Relaxed point defects in Ba6ThO8 (Fm-3m)

Each is one defect in a periodic cell, named by the atoms that it adds and removes. Nearby atoms may have rearranged, and its site needn't be the most stable one. Unless it was free, the lattice is the bulk crystal's, which may come from another functional.

One O vacancy (Ba24O31Th4, charge +2), loosely relaxed in r2SCAN:
59
Lattice="0 10.9889 0 -10.9889 0 0 0 0 10.9889" pbc="T T T"
O -2.314 0.001 -0.001
Th -0.127 0.002 0.003
O -10.939 2.277 0.001
Ba -2.742 2.798 0.002
Ba -8.3 2.982 0.003
O -5.536 3.165 0.001
Th -5.465 5.497 0.004
O -3.152 5.495 0.001
Ba -8.299 8.007 0.002
Ba -2.745 8.191 0.002
O -10.935 0.001 2.271
O -5.497 5.495 2.318
O -8.239 2.712 2.71
Ba -5.488 2.716 2.716
O -2.736 2.735 2.736
O -8.238 8.283 2.707
Ba -5.488 8.272 2.715
O -2.736 8.258 2.734
Ba -2.739 0.002 2.798
Ba -0.006 2.773 2.77
Ba -8.189 5.497 2.826
Ba -2.773 5.497 2.776
Ba -0.006 8.215 2.768
Ba -8.3 0.004 2.984
O -5.538 0 3.169
O -10.957 5.494 3.169
O -7.871 0 5.495
Th -5.466 0.003 5.498
O -3.153 0.001 5.495
O -5.497 2.321 5.494
Ba -8.189 2.825 5.497
Ba -2.77 2.776 5.497
O -10.957 3.165 5.496
Th -10.985 5.497 5.498
O -8.619 5.495 5.496
O -2.325 5.495 5.494
O -10.957 7.829 5.492
Ba -8.191 8.164 5.496
Ba -2.769 8.214 5.497
O -5.496 8.672 5.494
O -5.536 0.001 7.825
O -10.957 5.496 7.825
Ba -8.298 0 8.006
Ba -2.745 0.001 8.191
Ba -0.005 2.772 8.218
Ba -8.191 5.495 8.163
Ba -2.769 5.495 8.213
Ba -0.004 8.217 8.217
O -8.238 2.708 8.285
Ba -5.488 2.718 8.272
O -2.736 2.734 8.257
O -8.236 8.28 8.281
Ba -5.486 8.271 8.27
O -2.735 8.256 8.257
O -10.935 0.002 8.722
O -5.497 5.494 8.676
O -7.869 5.495 10.987
O -5.535 7.829 10.987
O -10.936 8.716 10.987

One Ba vacancy (Ba23O32Th4, charge -2), relaxed in r2SCAN:
59
Lattice="0 10.9889 0 -10.9889 0 0 0 0 10.9889" pbc="T T T"
O -8.648 0.011 0.007
O -2.341 0.01 0.009
Th 0 0.002 0
Th -5.493 5.479 0.016
Ba -8.23 8.257 0.028
Ba -2.75 8.254 0.027
Ba -8.379 2.785 0.095
Ba -2.598 2.788 0.096
O -5.488 5.519 2.312
O 0.001 10.794 2.284
O -8.076 2.745 2.746
Ba -5.494 2.749 2.747
O -2.91 2.747 2.749
Ba -8.391 5.395 2.696
Ba -2.597 5.397 2.702
Ba -10.987 8.243 2.744
O -8.229 8.235 2.747
Ba -5.493 8.238 2.744
O -2.759 8.243 2.747
Ba -8.385 0.097 2.79
Ba -2.593 0.097 2.786
O -10.987 5.69 3.21
O -5.503 10.961 3.181
Ba -8.385 2.706 5.397
Ba -2.599 2.703 5.396
Th -5.495 0.016 5.479
O -5.49 2.318 5.518
O -8.647 5.479 5.481
O -2.34 5.484 5.478
Th 0.001 5.493 5.496
O -10.986 7.849 5.53
Ba -8.231 8.224 5.467
Ba -2.75 8.227 5.467
O -5.491 8.651 5.508
O -7.852 10.967 5.511
O -3.137 10.97 5.512
O -10.986 3.205 5.687
O 0 5.532 7.85
O -5.493 10.973 7.829
Ba -8.234 0.027 8.249
O -8.229 2.746 8.24
Ba -5.493 2.745 8.237
O -2.757 2.747 8.245
Ba 0.001 2.748 8.241
Ba -8.235 5.468 8.226
Ba -2.753 5.468 8.225
Ba -10.987 8.239 8.238
O -8.226 8.241 8.241
Ba -5.493 8.241 8.239
O -2.76 8.242 8.242
Ba -2.751 0.027 8.253
O 0.001 10.949 8.633
O -5.494 5.508 8.653
O -10.985 2.288 10.794
O -10.985 8.634 10.948
O -5.492 3.178 10.96
O -7.85 5.513 10.964
O -3.136 5.511 10.965
O -5.491 7.832 10.97

One Th vacancy (Ba24O32Th3, charge -3, atomic moments summing to 0.9 μB), loosely relaxed in r2SCAN:
59
Lattice="0 10.9889 0 -10.9889 0 0 0 0 10.9889" pbc="T T T"
O -8.139 0.001 0.002
Ba -2.664 2.665 0.001
O -5.495 3.172 0.001
O -7.816 5.494 0.002
Th -5.496 5.491 0
O -3.176 5.493 0.001
O -0.002 8.135 0.001
Ba -8.326 8.325 0.001
O -2.856 10.987 0
O -5.495 5.493 2.34
Ba -2.667 0.003 2.665
Ba -5.496 2.695 2.699
Ba -0.006 2.664 2.663
Ba -8.289 5.495 2.704
Ba -2.702 5.495 2.701
Ba -10.986 8.316 2.667
Ba -5.493 8.291 2.697
Ba -8.329 10.986 2.665
O -8.236 2.755 2.754
O -2.759 2.758 2.757
O -8.23 8.232 2.756
O -2.754 8.234 2.757
O -0.001 10.987 2.839
O -0.002 5.495 3.178
O -5.491 10.987 3.181
O -7.814 -0.001 5.492
Th -5.494 -0.001 5.498
O -3.174 -0.001 5.496
O -5.492 2.341 5.493
Ba -8.288 2.695 5.495
Ba -2.694 2.697 5.494
O -10.986 3.176 5.496
O -8.653 5.494 5.498
O -2.348 5.494 5.493
Th -0.009 5.497 5.494
O -0.002 7.816 5.491
Ba -8.294 8.291 5.494
Ba -2.698 8.291 5.497
O -5.495 8.647 5.493
O -5.498 0.002 7.812
O -10.986 5.495 7.81
O -0.001 0.002 8.149
O -8.237 2.755 8.23
O -2.762 2.756 8.233
O -8.234 8.23 8.232
O -2.758 8.232 8.233
Ba -8.319 -0.001 8.324
Ba -5.501 2.701 8.289
Ba -0.005 2.668 8.322
Ba -8.289 5.491 8.294
Ba -2.692 5.495 8.287
Ba -5.495 8.292 8.286
Ba -0.004 8.325 8.326
Ba -2.668 10.987 8.325
O -5.491 5.497 8.649
Ba -8.319 2.67 10.984
O -10.987 2.852 10.987
O -5.494 7.812 10.986
Ba -2.672 8.319 10.987

One interstitial O atom (Ba24O33Th4, charge -2), loosely relaxed in r2SCAN:
61
Lattice="0 10.9889 0 -10.9889 0 0 0 0 10.9889" pbc="T T T"
Ba -8.259 2.759 0.016
Ba -8.25 8.215 0.017
Th -0.011 10.982 0.018
O -0.053 2.32 0.051
Ba -2.898 2.568 0.053
O -3.269 5.507 0.077
Ba -2.903 8.402 0.064
O -0.049 8.659 0.051
O -6.089 5.451 2.038
O -10.968 10.985 2.35
Ba -8.57 5.488 2.519
Ba -2.52 5.467 2.527
Ba -8.006 10.98 2.609
O -2.745 2.734 2.74
O -2.755 8.266 2.747
O -8.302 2.739 2.755
O -8.301 8.232 2.764
Ba -0.058 2.565 2.897
Ba -0.07 8.399 2.898
Ba -2.887 10.987 2.891
Ba -5.479 3.209 3.021
Ba -5.465 7.666 3.043
O -5.475 0.163 3.209
O -0.069 5.502 3.264
O -4.246 5.614 4.242
O -7.842 0.003 5.44
O -8.573 5.495 5.356
Th -5.494 0.025 5.503
O -3.2 0.151 5.474
Ba -8.27 2.708 5.468
Ba -3.025 3.21 5.474
Ba -3.036 7.68 5.463
Ba -8.254 8.283 5.468
O -5.622 2.358 5.623
O -10.966 3.149 5.553
Th -10.869 5.491 5.594
O -10.962 7.828 5.555
O -5.588 8.679 5.586
O -2.044 5.454 6.09
O -5.445 0.004 7.848
O -10.731 5.49 7.954
Ba -2.614 10.979 8.002
Ba -8.092 5.49 8.084
O -8.245 8.265 8.245
Ba -5.464 8.285 8.249
Ba -8.249 10.982 8.24
O -8.248 2.714 8.25
Ba -5.465 2.704 8.271
O -2.754 2.74 8.297
Ba -0.01 2.763 8.259
O -2.763 8.23 8.298
Ba -0.015 8.209 8.253
O -5.364 5.493 8.566
Ba -2.535 5.49 8.578
O -10.939 10.983 8.658
O -7.956 5.491 10.722
Th -5.594 5.488 10.866
O -8.649 10.984 10.935
O -2.346 -0.001 10.966
O -5.552 3.148 10.963
O -5.557 7.826 10.955

One interstitial O atom (Ba24O33Th4, charge -1, atomic moments summing to 0.9 μB), loosely relaxed in r2SCAN:
61
Lattice="0 10.9889 0 -10.9889 0 0 0 0 10.9889" pbc="T T T"
O -0.042 2.326 0.044
Ba -2.843 2.623 0.026
Ba -8.263 2.763 0.02
O -5.537 3.157 0.028
O -3.197 5.495 0.011
O -5.536 7.83 0.025
Ba -8.258 8.219 0.025
Ba -2.844 8.361 0.026
O -0.04 8.659 0.045
Th -0.012 10.988 0.01
O -5.754 5.489 2.197
O -10.96 10.988 2.344
Ba -2.571 5.489 2.573
O -2.736 2.725 2.73
Ba -8.396 5.494 2.673
O -2.736 8.271 2.728
Ba -8.069 10.984 2.655
Ba -2.837 0.002 2.833
Ba -0.029 2.623 2.849
O -8.251 2.747 2.761
O -8.25 8.239 2.765
Ba -0.03 8.361 2.846
Ba -5.476 3.019 2.933
Ba -5.474 7.944 2.945
O -5.472 0.018 3.201
O -0.011 5.496 3.197
O -4.365 5.537 4.367
O -8.634 5.495 5.446
O -7.858 0.001 5.468
Th -5.515 0.007 5.519
O -3.195 0.015 5.468
Ba -8.273 2.708 5.496
Ba -2.936 3.022 5.472
O -0.026 3.155 5.541
Th -10.944 5.491 5.539
O -0.024 7.829 5.538
Ba -2.94 7.95 5.471
Ba -8.271 8.281 5.495
O -5.589 2.325 5.589
O -5.587 8.676 5.589
O -2.197 5.491 5.753
O -5.473 -0.001 7.861
O -10.88 5.494 7.891
Ba -2.656 10.986 8.066
O -2.769 2.75 8.246
Ba -8.17 5.493 8.175
O -2.771 8.238 8.245
Ba -8.268 0.001 8.259
O -8.258 2.738 8.253
Ba -5.5 2.702 8.274
Ba -0.023 2.767 8.266
O -8.258 8.249 8.253
Ba -0.028 8.217 8.264
Ba -5.498 8.283 8.273
Ba -2.679 5.496 8.394
O -5.449 5.493 8.632
O -10.962 10.986 8.66
O -7.89 5.493 10.879
Th -5.542 5.493 10.94
O -8.657 10.985 10.959
O -2.345 10.987 10.957

One interstitial Ba atom (Ba25O32Th4, charge +2), loosely relaxed in r2SCAN:
61
Lattice="0 10.9889 0 -10.9889 0 0 0 0 10.9889" pbc="T T T"
O -0.02 10.972 2.316
Ba -5.518 2.617 2.614
Ba -8.368 5.469 2.615
O -5.527 5.459 2.611
Ba -2.693 5.469 2.649
O -8.264 2.724 2.724
O -2.762 2.722 2.724
Ba -0.02 2.707 2.703
O -8.268 8.226 2.723
O -2.765 8.224 2.726
Ba -0.027 8.241 2.702
Ba -5.52 8.293 2.65
Ba -8.284 10.969 2.7
Ba -2.751 10.964 2.703
O -0.023 5.475 3.182
O -5.516 10.963 3.183
Ba -5.607 5.386 5.39
Ba -8.374 2.615 5.468
O -5.528 2.614 5.46
Ba -2.694 2.654 5.47
O -0.025 3.178 5.473
O -8.374 5.459 5.459
O -2.477 5.473 5.469
Th -0.036 5.47 5.47
O -0.016 7.763 5.466
Ba -8.335 8.294 5.471
Ba -2.704 8.285 5.477
O -5.515 8.512 5.47
O -7.806 10.964 5.471
Th -5.513 10.953 5.47
O -3.222 10.973 5.469
O -0.013 5.469 7.757
O -5.519 10.974 7.756
O -8.266 2.722 8.225
O -2.763 2.723 8.224
Ba -0.026 2.707 8.239
O -8.266 8.227 8.226
O -2.767 8.223 8.226
Ba -0.029 8.229 8.228
Ba -8.281 10.963 8.237
Ba -2.759 10.961 8.229
Ba -5.516 2.653 8.295
Ba -8.333 5.473 8.294
Ba -2.702 5.475 8.279
Ba -5.516 8.284 8.279
O -5.515 5.472 8.507
O -0.021 10.966 8.635
O -0.019 2.321 10.968
Ba -8.283 2.704 10.97
Ba -2.751 2.709 10.963
O -5.516 3.181 10.963
O -7.812 5.473 10.962
Th -5.521 5.472 10.957
O -3.229 5.471 10.97
O -5.516 7.763 10.969
Ba -8.277 8.238 10.964
Ba -2.754 8.232 10.963
O -0.018 8.636 10.964
O -8.666 10.968 10.967
O -2.351 10.968 10.964
Th -0.015 10.972 10.971

One interstitial Ba atom (Ba25O32Th4, charge +1, atomic moments summing to 0.4 μB), loosely relaxed in r2SCAN:
61
Lattice="0 10.9889 0 -10.9889 0 0 0 0 10.9889" pbc="T T T"
O -3.219 5.466 0.004
O -5.522 7.768 0.003
O -0.023 10.967 2.312
O -5.579 5.41 2.531
Ba -5.515 2.619 2.614
Ba -8.37 5.471 2.613
O -8.262 2.724 2.725
O -2.767 2.724 2.728
Ba -0.019 2.712 2.712
Ba -2.741 5.477 2.696
O -8.265 8.219 2.728
Ba -5.511 8.248 2.696
Ba -0.023 8.233 2.707
O -2.736 8.253 2.693
Ba -8.278 10.967 2.71
Ba -2.757 10.966 2.708
O -0.055 5.464 3.179
O -5.525 10.934 3.179
O -5.479 2.54 5.418
Ba -5.568 5.421 5.421
O -8.447 5.512 5.417
O -7.814 0.007 5.461
Ba -2.685 2.635 5.475
Ba -8.313 2.679 5.477
O -10.984 3.175 5.464
O -2.462 5.43 5.509
Th -0.022 5.474 5.473
O -0.043 7.773 5.475
Ba -2.744 8.241 5.47
Ba -8.35 8.306 5.476
O -5.556 8.526 5.51
O -3.216 10.942 5.478
Th -5.515 10.967 5.472
O -5.508 0.005 7.766
O -10.983 5.478 7.766
O -2.765 2.728 8.22
Ba -0.021 2.71 8.229
O -8.263 8.223 8.22
O -2.775 8.216 8.22
Ba -0.024 8.226 8.226
Ba -8.276 10.967 8.228
Ba -2.76 10.967 8.227
O -8.294 2.694 8.252
Ba -5.519 2.69 8.251
Ba -8.298 5.469 8.25
Ba -2.692 5.475 8.292
Ba -5.516 8.296 8.292
O -5.487 5.502 8.515
O -0.02 10.966 8.632
O -5.508 3.173 10.932
O -7.814 5.481 10.93
O -0.019 2.317 10.963
Ba -8.279 2.71 10.97
Ba -2.753 2.717 10.97
Th -5.517 5.47 10.969
Ba -8.27 8.236 10.971
Ba -2.758 8.23 10.97
O -0.02 8.632 10.964
O -8.671 10.97 10.963
O -2.356 10.968 10.964
Th -0.021 10.968 10.967

O in place of one Ba atom (Ba23O33Th4, charge -2), loosely relaxed in r2SCAN:
60
Lattice="0 10.9889 0 -10.9889 0 0 0 0 10.9889" pbc="T T T"
O -2.327 0.002 0
Th -5.476 5.468 0.018
Ba -8.217 8.245 0.024
Ba -2.718 8.231 0.018
Ba -8.376 2.771 0.074
Ba -2.562 2.777 0.083
O -5.503 5.508 2.311
O -10.957 10.765 2.267
O -8.132 2.737 2.74
O -3.187 2.745 2.748
O -1.7 2.714 2.726
Ba -8.413 5.399 2.678
Ba -2.546 5.393 2.697
O -8.204 8.228 2.741
Ba -5.477 8.225 2.733
O -2.723 8.226 2.741
Ba -8.393 0.076 2.783
Ba -2.577 0.075 2.765
Ba -5.628 2.766 2.765
Ba -10.966 8.247 2.759
O -10.961 5.714 3.223
O -5.496 10.961 3.179
Ba -8.397 2.689 5.409
Ba -2.536 2.683 5.394
Th -5.476 0.014 5.474
O -5.511 2.313 5.51
Th -10.968 5.49 5.499
O -8.63 5.469 5.472
O -2.325 5.462 5.465
O -10.968 7.847 5.535
Ba -8.199 8.208 5.463
Ba -2.736 8.219 5.47
O -5.466 8.646 5.504
O -7.833 10.949 5.503
O -3.111 10.964 5.494
O -10.955 3.212 5.715
O -5.471 10.97 7.823
O -10.972 5.534 7.852
Ba -8.22 0.018 8.237
Ba -2.728 0.014 8.244
O -8.203 2.738 8.235
Ba -5.474 2.731 8.228
O -2.72 2.736 8.235
Ba -10.964 2.755 8.245
Ba -8.205 5.461 8.219
Ba -2.74 5.463 8.21
Ba -10.963 8.231 8.232
O -8.201 8.233 8.235
Ba -5.474 8.245 8.246
O -2.741 8.231 8.236
O -10.972 10.939 8.625
O -5.47 5.501 8.652
O -10.95 2.269 10.763
O -7.833 5.503 10.95
O -10.967 8.622 10.94
O -5.499 3.17 10.965
O -3.111 5.491 10.965
O -5.466 7.822 10.971
Th -10.966 10.983 10.987
O -8.625 10.984 10.986

O in place of one Ba atom (Ba23O33Th4, charge -4), loosely relaxed in r2SCAN:
60
Lattice="0 10.9889 0 -10.9889 0 0 0 0 10.9889" pbc="T T T"
Th -10.98 0.022 0.012
Ba -8.177 2.657 0.048
Ba -8.377 8.127 0.026
Ba -2.602 8.155 0.043
Ba -2.776 2.663 0.069
O -5.311 5.578 2.247
O -0.031 0.002 2.257
Ba -8.86 5.207 2.532
Ba -8.166 0.043 2.644
O -7.906 2.618 2.624
Ba -2.434 5.313 2.552
Ba -2.763 0.072 2.672
O -3.01 2.696 2.7
Ba -5.503 8.143 2.69
O -8.235 8.252 2.708
O -2.819 8.324 2.711
Ba -5.504 3.106 3.102
O -0.177 6.221 3.054
Ba -10.944 8.605 3.101
O -5.494 10.924 3.176
O -10.496 3.812 3.805
Ba -8.875 2.525 5.197
Ba -2.452 2.571 5.32
Th -0.011 5.357 5.345
O -2.367 5.368 5.353
O -8.639 5.45 5.442
Ba -8.156 8.089 5.42
Ba -2.812 8.107 5.41
O -3.126 10.839 5.438
O -7.857 10.856 5.4
O -5.483 8.597 5.539
Th -5.49 10.957 5.463
O -5.312 2.262 5.578
O -10.979 7.836 5.613
O -0.191 3.092 6.214
O -10.972 5.622 7.825
O -5.52 10.984 7.798
Ba -8.372 0.03 8.128
Ba -2.597 0.044 8.149
Ba -5.51 2.688 8.145
Ba -8.15 5.422 8.074
Ba -2.81 5.414 8.104
Ba -10.98 8.181 8.179
O -8.208 8.207 8.208
O -2.768 8.205 8.208
O -8.243 2.708 8.261
O -2.825 2.711 8.325
Ba -5.479 8.353 8.352
Ba -10.945 3.112 8.601
O -5.479 5.537 8.586
O -10.983 10.974 8.636
O -7.855 5.407 10.848
O -3.126 5.435 10.828
O -5.502 3.177 10.923
Th -5.487 5.467 10.949
O -8.611 10.913 10.905
O -2.364 10.908 10.905
O -0.044 2.27 10.984
O -5.522 7.806 10.981
O -10.986 8.645 10.97

O in place of one Ba atom (Ba23O33Th4, charge -1, atomic moments summing to 0.9 μB), loosely relaxed in r2SCAN:
60
Lattice="0 10.9889 0 -10.9889 0 0 0 0 10.9889" pbc="T T T"
O -8.637 0.004 0.007
O -2.313 0.008 0.01
Th -5.479 5.47 0.003
Ba -2.736 8.24 0.008
Ba -8.211 8.251 0.019
Ba -8.359 2.774 0.068
Ba -2.592 2.78 0.061
O -5.491 5.507 2.306
O -10.969 10.747 2.27
O -8.101 2.734 2.736
O -3.153 2.733 2.739
O -1.681 2.724 2.728
Ba -8.39 5.4 2.683
Ba -2.575 5.415 2.698
O -8.211 8.228 2.741
Ba -5.483 8.225 2.743
O -2.723 8.23 2.739
Ba -8.366 0.068 2.782
Ba -2.599 0.053 2.779
Ba -5.603 2.759 2.76
Ba -10.957 8.245 2.763
O -10.97 5.729 3.2
O -5.493 10.964 3.175
Ba -8.379 2.687 5.409
Ba -2.563 2.684 5.416
Th -5.474 0.006 5.473
O -5.492 2.308 5.509
Th -10.978 5.494 5.497
O -8.649 5.467 5.47
O -2.321 5.461 5.465
O -10.97 7.832 5.531
Ba -8.196 8.208 5.465
Ba -2.745 8.212 5.477
O -5.469 8.645 5.502
O -7.829 10.956 5.505
O -3.117 10.963 5.499
O -10.96 3.201 5.731
O -10.969 5.529 7.833
O -5.474 10.974 7.819
Ba -8.213 0.016 8.249
Ba -2.741 0.007 8.25
O -8.21 2.737 8.233
Ba -5.479 2.742 8.229
O -2.719 2.737 8.234
Ba -10.956 2.761 8.249
Ba -8.196 5.463 8.218
Ba -2.748 5.472 8.214
Ba -10.965 8.227 8.231
O -8.208 8.233 8.234
Ba -5.474 8.237 8.244
O -2.738 8.233 8.236
O -5.471 5.498 8.646
O -10.975 10.934 8.648
O -10.966 2.266 10.752
O -10.971 8.644 10.936
O -5.492 3.169 10.968
O -7.832 5.504 10.958
O -3.119 5.495 10.97
O -5.473 7.821 10.976
Th -10.963 10.976 10.98

O in place of one Ba atom (Ba23O33Th4, charge -3, atomic moments summing to 0.9 μB), loosely relaxed in r2SCAN:
60
Lattice="0 10.9889 0 -10.9889 0 0 0 0 10.9889" pbc="T T T"
Th -10.984 0.014 0.013
Ba -8.23 2.682 0.041
Ba -2.759 2.679 0.048
O -5.503 7.803 0.003
Ba -8.342 8.158 0.028
Ba -2.653 8.173 0.035
O -5.427 5.541 2.271
O -10.968 10.945 2.271
Ba -8.658 5.257 2.581
Ba -2.378 5.269 2.586
Ba -8.209 0.031 2.662
Ba -2.75 0.048 2.69
O -7.999 2.657 2.666
O -2.991 2.663 2.675
Ba -5.491 8.129 2.719
O -8.223 8.215 2.72
O -2.764 8.236 2.723
Ba -5.495 3.009 3.006
Ba -0.003 8.52 2.98
O -0.012 6.076 3.071
O -5.485 10.928 3.171
O -10.945 3.878 3.73
Ba -8.681 2.58 5.247
Ba -2.409 2.599 5.289
O -8.661 5.421 5.418
O -2.341 5.421 5.415
Ba -8.173 8.139 5.432
Ba -2.824 8.137 5.437
O -7.858 10.906 5.427
O -3.127 10.88 5.447
O -5.415 2.284 5.543
Th -0.013 5.451 5.453
O -5.498 8.612 5.54
Th -5.49 10.976 5.459
O -0.002 7.843 5.584
O -0.03 3.11 6.043
O -5.503 0.003 7.799
O 0.001 5.591 7.838
Ba -5.497 2.712 8.135
Ba -8.168 5.43 8.125
Ba -2.823 5.437 8.142
Ba -8.342 0.028 8.157
Ba -2.65 0.03 8.17
O -8.231 2.716 8.22
O -2.769 2.719 8.24
O -8.226 8.206 8.21
O -2.768 8.212 8.219
Ba 0.001 8.205 8.205
Ba -5.5 8.34 8.342
Ba -0.004 2.984 8.499
O -5.495 5.535 8.606
O -0.002 10.976 8.634
O -10.986 2.271 10.926
O -5.495 3.167 10.93
O -7.857 5.435 10.892
O -3.127 5.441 10.878
O -8.621 10.928 10.919
O -2.358 10.931 10.932
Th -5.49 5.458 10.969
O -0.003 8.636 10.979

O in place of one Th atom (Ba24O33Th3, charge -2), loosely relaxed in r2SCAN:
60
Lattice="0 10.9889 0 -10.9889 0 0 0 0 10.9889" pbc="T T T"
Ba -2.825 2.55 0.019
Ba -8.145 2.568 0.02
O -5.479 3.117 0.049
O -7.809 5.389 0.025
O -3.164 5.385 0.027
O -0.005 8.062 0.01
O -10.918 2.137 0.288
O -0.522 0.841 0.797
O -10.906 0.321 2.064
O -5.476 5.519 2.36
Ba -8.15 0.019 2.545
Ba -2.817 0.019 2.533
Ba -10.98 8.165 2.567
Ba -8.207 5.527 2.731
Ba -2.754 5.531 2.731
O -8.249 8.281 2.744
Ba -5.486 8.288 2.655
O -2.723 8.287 2.732
O -8.251 2.78 2.787
Ba -5.493 2.781 2.788
O -2.736 2.78 2.785
Ba -0.007 2.893 2.877
O -5.477 0.046 3.11
O -10.973 5.528 3.165
O -7.809 0.015 5.372
O -3.159 0.017 5.382
O -5.483 8.654 5.449
O -5.477 2.359 5.516
Ba -8.228 2.706 5.53
Ba -2.733 2.707 5.53
O -10.975 3.163 5.521
O -8.66 5.489 5.498
O -2.333 5.487 5.493
Th -0.004 5.542 5.537
O -10.979 7.84 5.46
Ba -8.282 8.308 5.492
Ba -2.683 8.31 5.481
Th -5.484 10.981 5.458
O -10.979 5.463 7.83
O -5.496 10.986 7.75
O -0.008 0.014 8.048
Ba -10.979 2.566 8.19
O -8.219 8.217 8.211
O -2.758 8.208 8.203
O -8.246 2.738 8.279
Ba -5.491 2.668 8.283
O -2.728 2.73 8.283
Ba -8.276 5.49 8.309
Ba -2.685 5.485 8.309
Ba -5.489 8.307 8.307
Ba -2.674 10.943 8.316
Ba -8.332 10.955 8.324
Ba -10.983 8.368 8.371
O -5.479 5.454 8.653
Ba -2.667 8.301 10.94
O -7.989 10.934 10.923
O -3.09 10.894 10.901
Th -5.488 5.461 10.978
O -5.495 7.76 10.979
Ba -8.334 8.312 10.953

O in place of one Th atom (Ba24O33Th3, charge -4), loosely relaxed in r2SCAN:
60
Lattice="0 10.9889 0 -10.9889 0 0 0 0 10.9889" pbc="T T T"
O -3.507 0.021 0.012
O -8.082 10.984 0.004
O -5.455 5.478 2.332
Ba -10.963 2.623 2.632
Ba -5.479 2.649 2.65
Ba -10.968 8.343 2.614
Ba -8.324 10.973 2.646
O -2.733 2.744 2.749
Ba -8.283 5.481 2.668
Ba -2.652 5.487 2.682
O -2.738 8.226 2.749
Ba -5.479 8.297 2.672
Ba -2.607 10.977 2.671
O -8.203 2.75 2.753
O -8.205 8.217 2.757
O -10.944 10.977 2.899
O -10.964 5.484 3.178
O -5.458 10.97 3.177
O -5.465 2.333 5.482
Ba -8.275 2.683 5.484
Ba -2.676 2.701 5.492
O -10.97 3.167 5.493
Th -10.964 5.482 5.493
O -8.622 5.492 5.493
O -2.327 5.488 5.488
O -10.966 7.798 5.493
Ba -8.292 8.302 5.483
Ba -2.648 8.28 5.492
O -5.459 8.636 5.486
O -7.783 10.986 5.495
Th -5.471 10.979 5.485
O -3.137 10.983 5.489
O -10.965 5.485 7.804
O -5.454 10.976 7.794
O -10.934 10.973 8.064
O -2.738 2.748 8.231
O -8.205 2.753 8.218
O -8.205 8.22 8.222
O -2.741 8.231 8.234
Ba -10.969 2.6 8.339
Ba -5.479 2.67 8.314
Ba -8.304 5.48 8.317
Ba -2.642 5.489 8.297
Ba -5.478 8.284 8.287
Ba -8.308 10.978 8.34
Ba -2.622 10.984 8.3
Ba -10.971 8.355 8.358
O -5.459 5.485 8.644
Ba -8.329 2.628 10.975
Ba -2.601 2.659 10.981
O -10.943 2.917 10.98
O -5.461 3.174 10.979
O -7.781 5.499 10.985
Th -5.468 5.487 10.982
O -3.131 5.484 10.985
O -5.455 7.801 10.977
O -10.946 8.051 10.987
Ba -8.319 8.338 10.98
Ba -2.632 8.313 10.986
O -1.983 10.967 10.962

O in place of one Th atom (Ba24O33Th3, charge -6), loosely relaxed in r2SCAN:
60
Lattice="0 10.9889 0 -10.9889 0 0 0 0 10.9889" pbc="T T T"
Ba -2.692 1.909 0
O -5.426 3.177 0.073
Ba -2.469 8.735 0.1
O -5.623 7.811 0.157
O -1.393 10.98 1.184
O -5.444 5.473 2.331
Ba -0.068 1.976 2.449
Ba -2.391 5.414 2.375
Ba -7.95 10.954 2.418
Ba -8.475 5.465 2.61
Ba -0.037 8.662 2.611
O -8.206 2.74 2.661
O -8.202 8.172 2.7
O -2.77 2.678 2.764
Ba -5.475 2.872 2.784
Ba -5.502 8.038 2.798
O -2.795 8.162 2.829
Ba -2.91 10.843 3.046
O -5.455 0.074 3.163
O -10.951 5.741 3.154
O -10.199 10.845 3.494
Ba -8.554 2.49 5.35
O -8.642 5.491 5.343
Ba -8.534 8.59 5.369
O -5.517 8.706 5.442
O -7.78 0.039 5.529
Th -5.536 0.041 5.514
O -5.497 2.386 5.493
Ba -2.74 2.878 5.477
O -0.091 3.22 5.472
Th -10.965 5.538 5.458
O -2.334 5.473 5.465
Ba -2.884 8 5.548
O -3.185 0.056 5.569
O -0.123 7.839 5.556
O -5.689 0.141 7.741
O -10.86 5.53 7.772
Ba -2.342 0.004 7.945
Ba -7.94 5.586 7.961
O -10.844 0.092 8.053
O -2.67 2.745 8.219
O -8.19 2.843 8.168
O -2.682 8.2 8.2
O -8.237 8.262 8.188
Ba -8.347 0.025 8.343
Ba -10.935 8.242 8.336
Ba -5.392 2.598 8.395
Ba -10.932 2.823 8.399
Ba -2.616 5.498 8.483
O -5.329 5.411 8.656
Ba -5.235 8.878 8.806
O -3.683 10.716 10.066
Ba -8.326 2.744 10.925
O -7.763 5.457 10.856
Ba -8.356 8.234 10.923
O -8.045 10.98 10.87
O -10.959 2.855 10.971
Th -5.448 5.508 10.972
O -3.154 5.753 10.954
O -10.932 8.057 10.95

O in place of one Th atom (Ba24O33Th3, charge -1, atomic moments summing to 0.9 μB), loosely relaxed in r2SCAN:
60
Lattice="0 10.9889 0 -10.9889 0 0 0 0 10.9889" pbc="T T T"
Ba -8.148 2.575 0.013
Ba -2.812 2.685 0.014
O -5.471 3.13 0.042
O -7.813 5.406 0.029
O -3.157 5.408 0.034
Th -5.499 5.478 0.001
O -5.481 7.773 0.002
O -0.026 8.044 0.004
O -0.05 1.984 0.286
O -0.269 0.572 0.579
O -0.043 0.276 1.995
O -5.489 5.513 2.366
Ba -8.143 0.015 2.571
Ba -10.972 8.165 2.574
Ba -2.815 0.014 2.672
Ba -8.223 5.535 2.73
O -8.253 8.283 2.748
Ba -5.495 8.26 2.704
O -2.726 8.289 2.74
O -8.259 2.777 2.774
Ba -5.498 2.793 2.788
O -2.725 2.767 2.767
Ba -2.768 5.531 2.761
Ba -10.972 2.884 2.893
O -5.467 0.043 3.125
O -0.005 5.509 3.151
O -7.81 0.033 5.39
O -3.155 0.036 5.401
O -0.008 7.829 5.448
Th -5.495 0.005 5.475
O -5.486 2.373 5.509
Ba -8.216 2.736 5.532
Ba -2.769 2.762 5.53
O -0.002 3.151 5.516
Th -10.983 5.534 5.528
O -8.663 5.496 5.494
O -2.328 5.501 5.496
Ba -8.31 8.318 5.499
Ba -2.689 8.294 5.498
O -5.49 8.67 5.463
O -5.482 0.009 7.762
O -0.008 5.454 7.822
O -0.028 0.007 8.035
Ba -10.972 2.575 8.162
O -8.223 8.224 8.219
O -2.753 8.227 8.227
Ba -2.651 10.959 8.215
Ba -5.496 2.707 8.261
O -2.728 2.741 8.288
O -8.252 2.751 8.28
Ba -8.311 5.503 8.321
Ba -2.691 5.499 8.288
Ba -5.494 8.275 8.268
Ba -8.309 10.965 8.338
Ba -10.971 8.375 8.373
O -5.492 5.467 8.67
O -2.969 10.957 10.948
Ba -2.646 8.222 10.958
Ba -8.309 8.345 10.962
O -8.001 10.961 10.95
